Relaxed structures: P63/mmc LaSeF(0001) on P-3m1 HfSe2(0001)

6 cells of LaSeF(0001) on 8 of HfSe2(0001), with [01-10] along [11-20]; the film is strained by +3.1% and +3.1% in the plane and −2.5% along its normal. The learned potential PET-MAD placed the film on the substrate, for up to three pairs of terminations. DFT then relaxed up to 6 Å on each side of the interface, with the rest of the substrate held and the rest of the film rigid, and the same atoms of each slab alone.

The interface (30 F, 32 Hf, 30 La and 94 Se atoms), relaxed in r2SCAN+rVV10:
186
Lattice="7.5095 0 0 0 13.0069 0 0 0 60.48" pbc="T T F"
Se 1.875 1.083 7.65
Se 5.63 1.083 7.65
Se 3.752 4.334 7.65
Se 7.507 4.334 7.65
Se 1.875 7.586 7.65
Se 5.63 7.586 7.65
Se 3.752 10.838 7.65
Se 7.507 10.838 7.65
Hf 1.873 3.245 9.204
Hf 5.628 3.245 9.204
Hf 3.751 6.497 9.204
Hf 7.505 6.497 9.204
Hf 1.873 9.749 9.204
Hf 5.628 9.749 9.204
Hf 3.751 13.001 9.204
Hf 7.505 13.001 9.204
Se 3.753 2.17 10.755
Se 7.508 2.17 10.755
Se 1.876 5.422 10.755
Se 5.631 5.422 10.755
Se 3.753 8.673 10.755
Se 7.508 8.673 10.755
Se 1.876 11.925 10.755
Se 5.631 11.925 10.755
Se 1.877 1.084 13.861
Se 5.632 1.084 13.861
Se 0 4.336 13.861
Se 3.755 4.336 13.861
Se 1.877 7.587 13.861
Se 5.632 7.587 13.861
Se 0 10.839 13.861
Se 3.755 10.839 13.861
Hf 0 0 15.416
Hf 3.755 0 15.416
Hf 1.877 3.252 15.416
Hf 5.632 3.252 15.416
Hf 0 6.503 15.416
Hf 3.755 6.503 15.416
Hf 1.877 9.755 15.416
Hf 5.632 9.755 15.416
Se 0 2.168 16.971
Se 3.755 2.168 16.971
Se 1.877 5.42 16.971
Se 5.632 5.42 16.971
Se 0 8.671 16.971
Se 3.755 8.671 16.971
Se 1.877 11.923 16.971
Se 5.632 11.923 16.971
Se 1.877 1.084 20.051
Se 5.632 1.084 20.051
Se 0 4.336 20.051
Se 3.755 4.336 20.051
Se 1.877 7.587 20.051
Se 5.632 7.587 20.051
Se 0 10.839 20.051
Se 3.755 10.839 20.051
Hf 0 0 21.606
Hf 3.755 0 21.606
Hf 1.877 3.252 21.606
Hf 5.632 3.252 21.606
Hf 0 6.503 21.606
Hf 3.755 6.503 21.606
Hf 1.877 9.755 21.606
Hf 5.632 9.755 21.606
Se 0 2.168 23.162
Se 3.755 2.168 23.162
Se 1.877 5.42 23.162
Se 5.632 5.42 23.162
Se 0 8.671 23.162
Se 3.755 8.671 23.162
Se 1.877 11.923 23.162
Se 5.632 11.923 23.162
Se 1.855 7.564 26.199
Se 5.634 7.559 26.195
Se 3.75 10.849 26.182
Se 7.503 10.868 26.187
Se 1.858 1.096 26.267
Se 5.623 1.09 26.263
Se 3.744 4.301 26.261
Se 7.494 4.327 26.272
Hf 1.861 9.749 27.722
Hf 5.644 9.751 27.712
Hf 1.848 3.26 27.834
Hf 5.633 3.254 27.831
Hf 3.741 6.501 27.751
Hf 7.496 6.528 27.797
Hf 3.74 12.973 27.772
Hf 7.496 13.004 27.814
Se 3.771 8.691 29.245
Se 7.504 8.698 29.328
Se 1.856 11.88 29.321
Se 3.746 2.139 29.354
Se 7.498 2.162 29.403
Se 5.606 5.448 29.38
Se 1.864 5.46 29.356
Se 5.612 11.891 29.352
F 3.237 4.14 31.721
F 3.263 12.859 31.726
F 2.898 8.474 31.905
La 3.602 6.316 32.615
La 3.611 10.658 32.615
La 3.678 1.994 32.68
Se 5.106 8.495 34.143
Se 5.11 4.184 34.216
Se 5.108 12.794 34.217
Se 1.393 1.989 34.283
Se 1.393 6.29 34.305
Se 1.402 10.69 34.296
F 3.936 1.987 36.207
La 6.412 1.987 36.221
F 3.933 6.34 36.23
La 6.405 6.323 36.211
F 0.111 8.493 36.223
La 2.624 8.491 36.247
F 3.932 10.642 36.236
La 6.405 10.66 36.21
F 0.111 12.831 36.249
F 0.109 4.149 36.253
La 2.624 4.158 36.261
La 2.626 12.824 36.259
Se 1.389 1.988 38.247
Se 5.143 4.155 38.247
Se 1.389 6.323 38.247
Se 5.143 8.491 38.247
Se 1.389 10.659 38.247
Se 5.143 12.827 38.247
La 3.892 1.988 40.243
F 6.395 1.988 40.243
La 0.137 4.155 40.243
F 2.64 4.155 40.243
La 3.892 6.323 40.243
F 6.395 6.323 40.243
La 0.137 8.491 40.243
F 2.64 8.491 40.243
La 3.892 10.659 40.243
F 6.395 10.659 40.243
La 0.137 12.827 40.243
F 2.64 12.827 40.243
Se 1.389 1.988 42.24
Se 5.143 4.155 42.24
Se 1.389 6.323 42.24
Se 5.143 8.491 42.24
Se 1.389 10.659 42.24
Se 5.143 12.827 42.24
F 3.892 1.988 44.236
La 6.395 1.988 44.236
F 0.137 4.155 44.236
La 2.64 4.155 44.236
F 3.892 6.323 44.236
La 6.395 6.323 44.236
F 0.137 8.491 44.236
La 2.64 8.491 44.236
F 3.892 10.659 44.236
La 6.395 10.659 44.236
F 0.137 12.827 44.236
La 2.64 12.827 44.236
Se 1.389 1.988 46.233
Se 5.143 4.155 46.233
Se 1.389 6.323 46.233
Se 5.143 8.491 46.233
Se 1.389 10.659 46.233
Se 5.143 12.827 46.233
La 3.903 1.99 48.223
F 2.599 4.159 48.206
La 3.903 6.325 48.223
F 2.599 8.494 48.206
La 3.903 10.661 48.223
F 2.599 12.83 48.206
F 6.428 1.988 48.257
La 0.127 4.157 48.263
F 6.428 6.324 48.257
La 0.127 8.493 48.263
F 6.428 10.66 48.257
La 0.127 12.829 48.263
Se 5.112 4.155 50.197
Se 5.112 8.49 50.197
Se 5.112 12.826 50.197
Se 1.467 1.992 50.268
Se 1.467 6.328 50.268
Se 1.467 10.664 50.268
La 2.9 4.157 51.833
La 2.9 8.493 51.833
La 2.9 12.829 51.833
F 3.221 1.989 52.879
F 3.221 6.325 52.879
F 3.221 10.66 52.879

The strained slab of P63/mmc LaSeF(0001) alone (30 F, 30 La and 30 Se atoms), relaxed in r2SCAN+rVV10:
90
Lattice="7.5095 0 0 0 13.0069 0 0 0 34.56" pbc="T T F"
F 3.371 4.158 6.608
F 3.371 8.494 6.607
F 3.369 12.831 6.608
La 3.666 1.99 7.685
La 3.667 6.326 7.685
La 3.667 10.661 7.685
Se 5.098 4.159 9.247
Se 5.098 8.494 9.247
Se 5.098 12.829 9.247
Se 1.434 1.99 9.316
Se 1.435 6.325 9.316
Se 1.435 10.661 9.316
F 3.955 1.99 11.283
La 6.428 1.991 11.283
F 0.124 4.158 11.274
La 2.643 4.159 11.312
F 3.955 6.326 11.284
La 6.428 6.326 11.283
F 0.124 8.494 11.274
La 2.643 8.494 11.312
F 3.955 10.662 11.284
La 6.428 10.662 11.283
F 0.124 12.829 11.274
La 2.643 12.83 11.312
Se 1.41 1.992 13.29
Se 5.164 4.159 13.29
Se 1.41 6.327 13.29
Se 5.164 8.495 13.29
Se 1.41 10.663 13.29
Se 5.164 12.831 13.29
La 3.913 1.992 15.287
F 6.416 1.992 15.287
La 0.158 4.159 15.287
F 2.661 4.159 15.287
La 3.913 6.327 15.287
F 6.416 6.327 15.287
La 0.158 8.495 15.287
F 2.661 8.495 15.287
La 3.913 10.663 15.287
F 6.416 10.663 15.287
La 0.158 12.831 15.287
F 2.661 12.831 15.287
Se 1.41 1.992 17.283
Se 5.164 4.159 17.283
Se 1.41 6.327 17.283
Se 5.164 8.495 17.283
Se 1.41 10.663 17.283
Se 5.164 12.831 17.283
F 3.913 1.992 19.28
La 6.416 1.992 19.28
F 0.158 4.159 19.28
La 2.661 4.159 19.28
F 3.913 6.327 19.28
La 6.416 6.327 19.28
F 0.158 8.495 19.28
La 2.661 8.495 19.28
F 3.913 10.663 19.28
La 6.416 10.663 19.28
F 0.158 12.831 19.28
La 2.661 12.831 19.28
Se 1.41 1.992 21.276
Se 5.164 4.159 21.276
Se 1.41 6.327 21.276
Se 5.164 8.495 21.276
Se 1.41 10.663 21.276
Se 5.164 12.831 21.276
F 2.619 4.163 23.249
F 2.619 8.498 23.249
F 2.619 12.834 23.249
La 3.924 1.994 23.266
F 6.449 1.992 23.3
La 0.148 4.161 23.306
La 3.924 6.329 23.266
F 6.449 6.328 23.3
La 0.148 8.497 23.306
La 3.924 10.665 23.266
F 6.449 10.663 23.3
La 0.148 12.832 23.306
Se 5.133 4.159 25.24
Se 5.133 8.494 25.24
Se 5.133 12.83 25.24
Se 1.488 1.996 25.311
Se 1.488 6.332 25.311
Se 1.488 10.668 25.311
La 2.921 4.161 26.876
La 2.921 8.497 26.876
La 2.921 12.832 26.876
F 3.242 1.993 27.922
F 3.242 6.328 27.922
F 3.242 10.664 27.922

The interface (30 F, 32 Hf, 30 La and 94 Se atoms), relaxed in r2SCAN+rVV10:
186
Lattice="7.5095 0 0 0 13.0069 0 0 0 57.6" pbc="T T F"
Se 1.875 1.083 6.78
Se 5.63 1.083 6.78
Se 3.752 4.334 6.78
Se 7.507 4.334 6.78
Se 1.875 7.586 6.78
Se 5.63 7.586 6.78
Se 3.752 10.838 6.78
Se 7.507 10.838 6.78
Hf 1.873 3.245 8.334
Hf 5.628 3.245 8.334
Hf 3.751 6.497 8.334
Hf 7.505 6.497 8.334
Hf 1.873 9.749 8.334
Hf 5.628 9.749 8.334
Hf 3.751 13.001 8.334
Hf 7.505 13.001 8.334
Se 3.753 2.17 9.885
Se 7.508 2.17 9.885
Se 1.876 5.422 9.885
Se 5.631 5.422 9.885
Se 3.753 8.673 9.885
Se 7.508 8.673 9.885
Se 1.876 11.925 9.885
Se 5.631 11.925 9.885
Se 1.877 1.084 12.992
Se 5.632 1.084 12.992
Se 0 4.336 12.992
Se 3.755 4.336 12.992
Se 1.877 7.587 12.992
Se 5.632 7.587 12.992
Se 0 10.839 12.992
Se 3.755 10.839 12.992
Hf 0 0 14.547
Hf 3.755 0 14.547
Hf 1.877 3.252 14.547
Hf 5.632 3.252 14.547
Hf 0 6.503 14.547
Hf 3.755 6.503 14.547
Hf 1.877 9.755 14.547
Hf 5.632 9.755 14.547
Se 0 2.168 16.102
Se 3.755 2.168 16.102
Se 1.877 5.42 16.102
Se 5.632 5.42 16.102
Se 0 8.671 16.102
Se 3.755 8.671 16.102
Se 1.877 11.923 16.102
Se 5.632 11.923 16.102
Se 1.877 1.084 19.182
Se 5.632 1.084 19.182
Se 0 4.336 19.182
Se 3.755 4.336 19.182
Se 1.877 7.587 19.182
Se 5.632 7.587 19.182
Se 0 10.839 19.182
Se 3.755 10.839 19.182
Hf 0 0 20.737
Hf 3.755 0 20.737
Hf 1.877 3.252 20.737
Hf 5.632 3.252 20.737
Hf 0 6.503 20.737
Hf 3.755 6.503 20.737
Hf 1.877 9.755 20.737
Hf 5.632 9.755 20.737
Se 0 2.168 22.292
Se 3.755 2.168 22.292
Se 1.877 5.42 22.292
Se 5.632 5.42 22.292
Se 0 8.671 22.292
Se 3.755 8.671 22.292
Se 1.877 11.923 22.292
Se 5.632 11.923 22.292
Se 5.654 1.077 25.347
Se 5.657 7.567 25.343
Se 0.038 10.832 25.334
Se 3.773 10.841 25.347
Se 1.909 1.075 25.351
Se 0.014 4.323 25.357
Se 3.788 4.327 25.358
Se 1.903 7.587 25.354
Hf 1.902 3.248 26.904
Hf 5.655 3.236 26.918
Hf 0.031 6.498 26.907
Hf 3.773 6.5 26.91
Hf 1.904 9.752 26.911
Hf 5.661 9.751 26.877
Hf 0.023 12.999 26.892
Hf 3.785 13.004 26.914
Se 1.9 5.415 28.442
Se 5.67 11.909 28.447
Se 0.021 2.152 28.462
Se 3.78 2.157 28.471
Se 5.657 5.419 28.494
Se 0.017 8.674 28.458
Se 3.795 8.678 28.457
Se 1.899 11.919 28.479
Se 1.956 7.526 31.296
Se 1.807 3.3 31.401
Se 4.274 12.16 31.787
F 5.913 9.6 32.129
F 4.69 3.337 32.702
F 4.745 7.308 32.733
F 0.472 0.865 32.795
La 3.437 9.489 32.849
F 0.925 10.008 32.853
La 3.038 5.43 33.022
F 0.381 5.48 33.058
La 7.132 7.779 33.07
La 6.898 11.777 33.146
La 3.018 1.317 33.153
La 7.006 3.262 33.214
Se 5.635 1.082 35.035
Se 5.615 5.417 35.131
Se 1.984 7.648 35.088
Se 5.679 9.798 35.147
Se 1.929 12.02 35.09
Se 1.891 3.333 35.166
La 0.664 1.128 37.115
F 3.167 1.128 37.115
La 4.418 3.296 37.115
F 6.921 3.296 37.115
La 0.664 5.464 37.115
F 3.167 5.464 37.115
La 4.418 7.632 37.115
F 6.921 7.632 37.115
La 0.664 9.8 37.115
F 3.167 9.8 37.115
La 4.418 11.967 37.115
F 6.921 11.967 37.115
Se 5.67 1.128 39.112
Se 1.915 3.296 39.112
Se 5.67 5.464 39.112
Se 1.915 7.632 39.112
Se 5.67 9.8 39.112
Se 1.915 11.967 39.112
F 0.664 1.128 41.108
La 3.167 1.128 41.108
F 4.418 3.296 41.108
La 6.921 3.296 41.108
F 0.664 5.464 41.108
La 3.167 5.464 41.108
F 4.418 7.632 41.108
La 6.921 7.632 41.108
F 0.664 9.8 41.108
La 3.167 9.8 41.108
F 4.418 11.967 41.108
La 6.921 11.967 41.108
Se 5.67 1.128 43.105
Se 1.915 3.296 43.105
Se 5.67 5.464 43.105
Se 1.915 7.632 43.105
Se 5.67 9.8 43.105
Se 1.915 11.967 43.105
La 0.664 1.128 45.101
F 3.167 1.128 45.101
La 4.418 3.296 45.101
F 6.921 3.296 45.101
La 0.664 5.464 45.101
F 3.167 5.464 45.101
La 4.418 7.632 45.101
F 6.921 7.632 45.101
La 0.664 9.8 45.101
F 3.167 9.8 45.101
La 4.418 11.967 45.101
F 6.921 11.967 45.101
Se 5.732 1.127 47.071
Se 1.84 3.296 47.13
Se 5.732 5.462 47.071
Se 1.84 7.632 47.13
Se 5.732 9.798 47.071
Se 1.84 11.967 47.13
La 3.304 1.123 48.942
La 3.304 5.459 48.942
La 3.304 9.795 48.942
F 4.276 3.289 49.058
F 4.276 7.625 49.058
F 4.276 11.961 49.058
La 6.777 3.286 49.329
La 6.777 7.622 49.329
La 6.777 11.957 49.329
F 1.054 1.133 49.635
F 1.054 5.469 49.635
F 1.054 9.804 49.635
Se 5.576 1.12 50.884
Se 5.576 5.456 50.884
Se 5.576 9.791 50.884

The strained slab of P63/mmc LaSeF(0001) alone (30 F, 30 La and 30 Se atoms), relaxed in r2SCAN+rVV10:
90
Lattice="7.5095 0 0 0 13.0069 0 0 0 33.6" pbc="T T F"
Se 1.97 7.574 6.971
Se 1.8 3.276 7.099
Se 4.319 12.164 7.529
F 5.924 9.598 7.905
F 4.699 3.338 8.447
F 4.753 7.305 8.477
F 0.489 0.866 8.575
La 3.448 9.489 8.609
F 0.932 10.011 8.634
La 3.013 5.438 8.707
F 0.425 5.49 8.784
La 7.161 7.79 8.819
La 3.033 1.326 8.886
La 7.025 3.263 8.973
La 6.902 11.786 8.953
Se 5.649 1.089 10.799
Se 2.005 7.647 10.832
Se 1.912 3.342 10.907
Se 5.647 5.421 10.88
Se 5.692 9.796 10.916
Se 1.953 12.025 10.854
La 0.684 1.135 12.876
F 3.187 1.135 12.876
La 4.438 3.302 12.876
F 6.941 3.302 12.876
La 0.684 5.47 12.876
F 3.187 5.47 12.876
La 4.438 7.638 12.876
F 6.941 7.638 12.876
La 0.684 9.806 12.876
F 3.187 9.806 12.876
La 4.438 11.974 12.876
F 6.941 11.974 12.876
Se 5.69 1.135 14.873
Se 1.935 3.302 14.873
Se 5.69 5.47 14.873
Se 1.935 7.638 14.873
Se 5.69 9.806 14.873
Se 1.935 11.974 14.873
F 0.684 1.135 16.869
La 3.187 1.135 16.869
F 4.438 3.302 16.869
La 6.941 3.302 16.869
F 0.684 5.47 16.869
La 3.187 5.47 16.869
F 4.438 7.638 16.869
La 6.941 7.638 16.869
F 0.684 9.806 16.869
La 3.187 9.806 16.869
F 4.438 11.974 16.869
La 6.941 11.974 16.869
Se 5.69 1.135 18.866
Se 1.935 3.302 18.866
Se 5.69 5.47 18.866
Se 1.935 7.638 18.866
Se 5.69 9.806 18.866
Se 1.935 11.974 18.866
La 0.684 1.135 20.862
F 3.187 1.135 20.862
La 4.438 3.302 20.862
F 6.941 3.302 20.862
La 0.684 5.47 20.862
F 3.187 5.47 20.862
La 4.438 7.638 20.862
F 6.941 7.638 20.862
La 0.684 9.806 20.862
F 3.187 9.806 20.862
La 4.438 11.974 20.862
F 6.941 11.974 20.862
Se 5.752 1.133 22.832
Se 5.752 5.469 22.832
Se 5.752 9.804 22.832
Se 1.86 3.303 22.891
Se 1.86 7.638 22.891
Se 1.86 11.974 22.891
La 3.324 1.13 24.703
La 3.324 5.465 24.703
La 3.324 9.801 24.703
F 4.296 3.296 24.819
F 4.296 7.631 24.819
F 4.296 11.967 24.819
La 6.797 3.292 25.09
La 6.797 7.628 25.09
La 6.797 11.964 25.09
F 1.074 1.139 25.396
F 1.074 5.475 25.396
F 1.074 9.811 25.396
Se 5.596 1.126 26.645
Se 5.596 5.462 26.645
Se 5.596 9.798 26.645
